Relaxed surfaces of HfSiAs (P4/nmm)

Miller indices refer to the conventional cell with roughly a = 3.6 Å, c = 8.2 Å. A slab's termination, or an adsorbate's site, needn't be the most stable one. Unless it was free, the lattice is the bulk crystal's, which may come from another functional.

A (001) slab (4 As, 4 Hf and 4 Si atoms), relaxed in r2SCAN:
12
Lattice="3.5853 0 0 0 3.5853 0 0 0 29.579" pbc="T T F"
As 2.689 2.689 7.62
Hf 0.896 0.896 8.507
Si 2.689 0.896 10.686
Si 0.896 2.689 10.686
Hf 2.689 2.689 12.831
As 0.896 0.896 13.841
As 2.689 2.689 15.738
Hf 0.896 0.896 16.748
Si 2.689 0.896 18.893
Si 0.896 2.689 18.893
Hf 2.689 2.689 21.072
As 0.896 0.896 21.959
